Relaxed structures: Pnma NdRhO3(100) on Cmcm Ta3N5(001)

2 cells of NdRhO3(100) on 4 of Ta3N5(001), with [010] along [100]; the film is strained by −0.3% and −4.2% in the plane and +2.8% along its normal. The learned potential PET-MAD placed the film on the substrate, for up to three pairs of terminations. DFT then relaxed up to 6 Å on each side of the interface, with the rest of the substrate held and the rest of the film rigid, and the same atoms of each slab alone.

The strained slab of Pnma NdRhO3(100) alone (32 Nd, 96 O and 32 Rh atoms), relaxed in r2SCAN+rVV10:
160
Lattice="-7.7481 0 0 0 -10.2404 0 0 0 38.4" pbc="T T F"
O -5.693 -6.933 7.612
O -5.693 -1.813 7.612
O -1.52 -5.411 7.659
O -1.52 -0.291 7.658
Nd -3.586 -6.324 8.298
Nd -3.586 -1.205 8.297
O -7.549 -8.62 8.39
O -7.548 -3.5 8.39
Rh -1.661 -8.955 8.829
Rh -1.661 -3.835 8.829
O -3.723 -9.221 8.856
Rh -5.721 -8.521 8.878
Nd -7.48 -6.148 8.94
O -3.723 -4.099 8.855
Rh -5.721 -3.4 8.878
Nd -7.48 -1.028 8.94
O -2.038 -7.172 9.891
O -2.038 -2.052 9.891
O -4.965 -7.162 10.083
O -4.965 -2.041 10.083
O -6.021 -9.787 10.513
O -6.02 -4.667 10.513
O -1.411 -9.673 10.663
O -1.411 -4.553 10.663
Nd -3.608 -8.701 11.277
O -7.497 -6.811 11.313
Nd -3.608 -3.58 11.277
O -7.497 -1.691 11.314
Rh -5.584 -6.268 11.726
Rh -1.677 -6.288 11.695
Rh -1.677 -1.168 11.695
Rh -5.584 -1.148 11.726
O -3.629 -5.759 11.986
O -3.629 -0.639 11.986
Nd -7.485 -8.985 12.192
Nd -7.485 -3.865 12.192
O -5.181 -7.94 12.894
O -2.068 -7.927 12.898
O -5.181 -2.82 12.894
O -2.068 -2.807 12.898
O -5.913 -5.353 13.541
O -5.913 -0.233 13.541
O -1.326 -5.4 13.557
O -1.326 -0.28 13.557
Nd -3.635 -6.437 14.237
Nd -3.635 -1.317 14.237
O -7.511 -8.325 14.461
O -7.511 -3.205 14.461
Rh -5.561 -8.83 14.713
Rh -1.687 -8.832 14.711
Rh -5.561 -3.71 14.713
Rh -1.687 -3.712 14.711
O -3.609 -9.339 14.961
O -3.609 -4.219 14.961
Nd -7.488 -6.111 15.187
Nd -7.488 -0.991 15.187
O -5.204 -7.186 15.888
O -2.049 -7.145 15.871
O -5.204 -2.066 15.888
O -2.049 -2.024 15.871
O -5.922 -9.704 16.546
O -1.332 -9.748 16.53
O -5.922 -4.584 16.546
O -1.332 -4.628 16.53
Nd -3.613 -8.668 17.229
Nd -3.613 -3.547 17.229
O -7.483 -6.778 17.457
O -7.483 -1.658 17.457
Rh -5.56 -6.27 17.706
Rh -1.687 -6.27 17.704
Rh -5.56 -1.15 17.706
Rh -1.687 -1.149 17.704
O -3.636 -5.763 17.958
O -3.636 -0.642 17.958
Nd -7.507 -8.996 18.18
Nd -7.507 -3.876 18.18
O -5.199 -7.959 18.862
O -2.042 -7.914 18.877
O -5.199 -2.839 18.862
O -2.042 -2.794 18.877
O -5.913 -5.353 19.528
O -1.326 -5.4 19.544
O -1.326 -0.28 19.544
O -5.913 -0.233 19.528
Nd -3.635 -6.437 20.223
Nd -3.635 -1.317 20.223
O -7.511 -8.325 20.448
O -7.511 -3.205 20.448
Rh -5.561 -8.83 20.7
Rh -1.687 -8.832 20.698
Rh -5.561 -3.71 20.7
Rh -1.687 -3.712 20.698
O -3.609 -9.339 20.947
O -3.609 -4.219 20.947
Nd -7.488 -6.111 21.174
Nd -7.488 -0.991 21.174
O -5.204 -7.186 21.875
O -2.049 -7.145 21.858
O -5.204 -2.066 21.875
O -2.049 -2.024 21.858
O -5.922 -9.704 22.533
O -1.332 -9.748 22.516
O -5.922 -4.584 22.533
O -1.332 -4.628 22.516
Nd -3.613 -8.668 23.215
Nd -3.613 -3.547 23.215
O -7.483 -6.778 23.444
O -7.483 -1.658 23.444
Rh -5.56 -6.27 23.693
Rh -1.687 -6.27 23.69
Rh -5.56 -1.15 23.693
Rh -1.687 -1.149 23.69
O -3.636 -5.763 23.944
O -3.636 -0.642 23.944
Nd -7.507 -8.996 24.167
Nd -7.507 -3.876 24.167
O -5.199 -7.959 24.848
O -5.199 -2.839 24.848
O -2.042 -7.914 24.863
O -2.042 -2.794 24.863
O -5.913 -5.353 25.514
O -1.326 -5.4 25.53
O -1.326 -0.28 25.53
O -5.913 -0.233 25.514
Nd -3.627 -6.418 26.265
Nd -3.627 -1.298 26.265
O -7.483 -8.337 26.458
O -7.483 -3.217 26.458
Rh -5.527 -8.819 26.709
Rh -5.527 -3.699 26.709
Rh -1.688 -8.842 26.75
Rh -1.688 -3.722 26.75
O -3.615 -9.322 27.127
O -3.615 -4.201 27.127
Nd -7.491 -6.124 27.191
Nd -7.491 -1.004 27.191
O -1.952 -7.133 27.82
O -1.952 -2.013 27.82
O -5.133 -7.199 27.927
O -5.133 -2.079 27.927
O -6.111 -9.66 28.417
O -6.111 -4.54 28.417
O -1.344 -9.708 28.578
O -1.344 -4.587 28.578
Nd -3.607 -8.675 29.564
Rh -5.383 -5.938 29.599
Nd -3.607 -3.555 29.564
Rh -5.383 -0.817 29.599
O -7.38 -6.576 29.685
Rh -1.673 -6.366 29.661
O -7.38 -1.456 29.685
Rh -1.673 -1.246 29.661
O -3.557 -6.068 30.077
O -3.557 -0.948 30.077
Nd -7.521 -8.876 30.279
Nd -7.521 -3.756 30.279
O -5.397 -9.516 30.909
O -1.812 -7.912 30.875
O -5.397 -4.395 30.909
O -1.812 -2.792 30.875
